Relaxed point defects in N2GeBa (I-42d)

Each is one defect in a periodic cell, named by the atoms that it adds and removes. Nearby atoms may have rearranged, and its site needn't be the most stable one. Unless it was free, the lattice is the bulk crystal's, which may come from another functional.

Ge in place of one N atom (Ba12Ge13N23, charge -3), loosely relaxed in r2SCAN:
48
Lattice="-5.8183 0 7.4529 -5.8183 0 -7.4529 -2.9092 -8.7275 -3.7264" pbc="T T T"
N -7.422 -4.972 -8.046
Ba -8.701 -8.662 -7.451
Ge -5.827 -5.813 -7.426
N -6.555 -7.27 -6.549
N -6.764 -1.68 -6.534
N -5.098 -4.455 -6.354
Ge -5.805 -8.716 -5.66
Ba -8.504 -5.623 -5.654
Ge -5.898 -2.971 -5.529
N -9.682 -7.864 -5.05
N -4.391 -2.113 -4.78
N -4.477 -8.031 -4.597
N -7.19 -3.663 -4.361
Ba -11.236 -5.868 -4.058
Ge -8.574 -8.648 -3.835
Ge -2.999 -2.825 -3.766
Ba -5.659 -5.836 -3.618
Ge -8.754 -2.857 -3.648
Ge -13.506 -7.319 -2.892
N -8.034 -1.354 -2.827
N -7.889 -7.258 -2.689
N -9.459 -4.287 -2.657
N -3.694 -4.071 -2.572
Ba -11.94 -3.236 -2.107
Ba -5.721 -8.723 -1.78
Ge -8.697 -5.777 -1.793
Ge -2.956 -5.631 -1.768
Ba -6.004 -2.858 -1.801
Ge -8.691 -0.009 -1.57
N -10.719 -1.153 -1.426
N -4.488 -6.453 -1.012
N -4.292 -0.769 -1.015
N -10.16 -6.519 -0.889
N -7.356 -5.018 -0.752
Ge -0.155 -0.347 -0.177
Ba -8.998 -2.763 -0.064
Ba -3.122 -2.843 0.022
Ge -5.863 -5.831 0.065
N -6.465 -1.49 0.707
N -6.515 -7.296 1.027
N -5.105 -4.401 0.996
Ge -5.874 -2.896 1.805
Ba -8.665 -5.812 1.855
Ba -8.338 -0.086 2.027
N -7.361 -3.6 2.727
N -4.35 -2.212 2.711
Ba -5.613 -0.072 3.84
N -7.97 -1.368 4.505

Ge in place of one N atom (Ba12Ge13N23, charge +2, atomic moments summing to 0.6 μB), relaxed in r2SCAN:
48
Lattice="-5.8183 0 7.4529 -5.8183 0 -7.4529 -2.9092 -8.7275 -3.7264" pbc="T T T"
N -7.318 -5.09 -8.21
Ba -8.589 -8.665 -7.371
N -6.61 -1.847 -6.749
N -6.466 -7.186 -6.356
N -5.012 -4.464 -6.396
Ba -8.649 -5.786 -5.552
Ge -5.776 -8.671 -5.549
Ge -5.822 -3.024 -5.55
N -4.386 -2.078 -4.752
N -10.181 -8.042 -4.639
N -7.236 -3.717 -4.557
N -4.082 -8.002 -4.509
Ba -11.497 -5.826 -3.866
Ge -8.682 -8.72 -3.704
Ba -5.748 -5.779 -3.675
Ge -8.726 -2.893 -3.746
Ge -2.976 -2.736 -3.693
Ge -2.675 -7.207 -3.149
N -7.884 -1.364 -3.033
N -7.932 -7.266 -2.776
N -9.462 -4.32 -2.769
N -3.747 -3.949 -2.497
Ba -11.817 -3.119 -2.015
Ge -8.65 -0.053 -1.963
Ge -8.724 -5.804 -1.876
Ba -5.671 -8.717 -1.832
Ba -6.013 -2.845 -1.773
Ge -3.049 -5.421 -1.673
N -10.137 -1.042 -1.29
N -10.229 -6.549 -1.011
N -4.365 -6.472 -0.88
N -7.317 -5.074 -0.862
N -4.325 -0.704 -0.949
Ge -11.529 -0.6 -0.21
Ba -8.852 -2.916 -0.003
Ge -11.586 -5.823 0.055
Ge -5.853 -5.818 0.054
Ba -3.121 -2.83 0.116
N -6.531 -7.317 0.936
N -6.556 -1.483 0.901
N -5.154 -4.45 1.112
Ba -8.623 -5.713 1.666
Ba -8.588 -0.005 1.836
Ge -5.882 -2.91 1.917
N -4.344 -2.166 2.727
N -7.348 -3.601 2.901
Ba -5.708 -0.007 3.68
N -7.928 -1.249 4.566

Ge in place of one N atom (Ba12Ge13N23, charge -2, atomic moments summing to 0.6 μB), loosely relaxed in r2SCAN:
48
Lattice="-5.8183 0 7.4529 -5.8183 0 -7.4529 -2.9092 -8.7275 -3.7264" pbc="T T T"
N -7.399 -4.94 -8.058
Ba -8.677 -8.677 -7.419
Ge -5.82 -5.809 -7.426
N -6.699 -1.73 -6.678
N -6.549 -7.264 -6.539
N -5.069 -4.472 -6.347
Ge -5.814 -8.714 -5.647
Ba -8.525 -5.699 -5.643
Ge -5.884 -2.976 -5.566
N -9.892 -7.913 -4.917
N -4.402 -2.12 -4.758
N -4.461 -8.029 -4.611
N -7.23 -3.667 -4.456
Ba -11.257 -5.781 -3.981
Ge -8.63 -8.679 -3.808
Ge -8.761 -2.866 -3.679
Ge -2.997 -2.829 -3.743
Ba -5.673 -5.816 -3.636
N -8.017 -1.358 -2.883
Ge -13.51 -7.316 -2.836
N -7.906 -7.267 -2.725
N -9.45 -4.262 -2.63
N -3.706 -4.08 -2.562
Ba -11.904 -3.125 -1.992
Ge -8.701 -5.785 -1.804
Ba -6.024 -2.872 -1.824
Ge -2.954 -5.617 -1.745
Ge -8.741 -0.031 -1.706
N -10.526 -1.024 -1.401
N -4.46 -6.479 -0.981
N -4.346 -0.748 -1.039
N -10.17 -6.523 -0.907
N -7.334 -5.041 -0.783
Ba -8.961 -2.821 -0.019
Ba -3.149 -2.817 0.02
Ge -5.85 -5.828 0.062
N -6.477 -1.528 0.723
N -6.528 -7.293 1.002
N -5.098 -4.416 1.019
Ge -5.878 -2.915 1.829
Ba -8.657 -5.825 1.853
Ba -2.777 -0.009 1.896
Ba -8.335 -0.115 2.023
N -4.368 -2.199 2.721
N -7.354 -3.615 2.773
Ba -5.634 -0.03 3.78
N -7.966 -1.371 4.535
Ge -5.929 -0.296 7.273

Ge in place of one Ba atom (Ba11Ge13N24, charge +2), loosely relaxed in r2SCAN:
48
Lattice="-5.8183 0 7.4529 -5.8183 0 -7.4529 -2.9092 -8.7275 -3.7264" pbc="T T T"
N -7.237 -5.007 -8.42
N -6.458 -7.233 -6.698
N -6.493 -1.505 -6.714
Ba -8.724 -6.177 -5.883
Ge -5.85 -8.671 -5.726
Ge -5.934 -2.887 -5.63
Ge -11.566 -8.671 -5.548
N -7.442 -3.72 -4.951
N -4.491 -8.005 -4.625
N -10.378 -7.924 -4.368
N -4.815 -2.077 -4.229
Ba -5.831 -5.792 -3.864
Ge -8.679 -2.957 -3.833
Ge -8.838 -8.681 -3.721
Ba -11.503 -5.663 -3.687
Ge -2.964 -2.873 -3.631
Ge -5.748 -0.845 -3.151
N -13.815 -7.172 -3.013
N -7.593 -1.302 -2.909
N -7.879 -7.321 -2.841
N -2.199 -1.424 -2.797
N -3.682 -4.316 -2.736
N -9.268 -4.185 -2.6
Ge -8.647 -5.836 -1.888
Ge -2.862 -5.812 -1.894
Ba -11.649 -2.823 -1.903
Ba -11.879 -8.633 -1.781
Ba -5.49 -8.648 -1.718
Ba -5.876 -3.279 -1.581
N -4.828 -0.558 -1.526
N -10.199 -6.497 -1.094
N -10.154 -0.78 -1.062
N -4.307 -6.476 -0.901
N -7.319 -5.204 -0.758
Ba -8.71 -8.657 -0.13
Ge -11.554 -5.712 -0.058
Ba -8.761 -2.879 0.025
Ba -2.949 -2.863 0.015
Ge -5.788 -5.868 0.091
N -6.505 -7.351 0.898
N -6.465 -1.499 0.865
N -10.809 -4.325 1.045
N -5.084 -4.395 1.066
Ba -8.641 -5.848 1.89
Ge -5.82 -2.887 1.917
N -7.431 -3.545 2.718
N -4.351 -2.109 2.872
Ge -8.71 -8.718 3.612

Ge in place of one Ba atom (Ba11Ge13N24, charge +1, atomic moments summing to 0.7 μB), loosely relaxed in r2SCAN:
48
Lattice="-5.8183 0 7.4529 -5.8183 0 -7.4529 -2.9092 -8.7275 -3.7264" pbc="T T T"
N -7.243 -5.019 -8.406
N -6.484 -1.519 -6.695
N -6.429 -7.214 -6.638
Ba -8.727 -6.207 -5.918
Ge -5.858 -8.69 -5.695
Ge -11.577 -8.698 -5.572
Ge -5.906 -2.899 -5.603
N -7.436 -3.716 -4.925
N -4.495 -8.024 -4.59
N -10.37 -7.943 -4.404
N -4.765 -2.116 -4.239
Ba -5.845 -5.801 -3.846
Ge -8.668 -2.927 -3.794
Ge -8.821 -8.688 -3.733
Ba -11.506 -5.685 -3.707
Ge -2.977 -2.867 -3.658
Ge -5.739 -0.694 -3.251
N -13.811 -7.175 -3.009
N -7.662 -1.38 -2.859
N -7.889 -7.324 -2.82
N -3.668 -4.328 -2.766
N -9.317 -4.208 -2.627
Ge -8.665 -5.828 -1.888
Ge -2.866 -5.804 -1.906
Ba -11.666 -2.832 -1.89
Ba -11.888 -8.631 -1.77
Ba -5.455 -8.654 -1.688
Ba -5.844 -3.236 -1.644
N -4.787 -0.604 -1.483
N -10.21 -6.51 -1.093
N -10.179 -0.772 -1.074
N -4.332 -6.437 -0.931
N -7.337 -5.157 -0.771
Ba -8.713 -8.656 -0.133
Ge -11.55 -5.716 -0.044
Ba -8.745 -2.867 0.011
Ge -5.805 -5.831 0.062
Ba -2.931 -2.878 0.054
N -6.494 -7.339 0.878
N -6.492 -1.47 0.903
N -10.8 -4.327 1.033
N -5.081 -4.387 1.063
Ba -8.653 -5.858 1.904
Ge -5.822 -2.88 1.914
N -7.418 -3.558 2.719
N -4.347 -2.111 2.862
N -8.01 -1.419 4.637
Ge -5.804 0.001 7.353
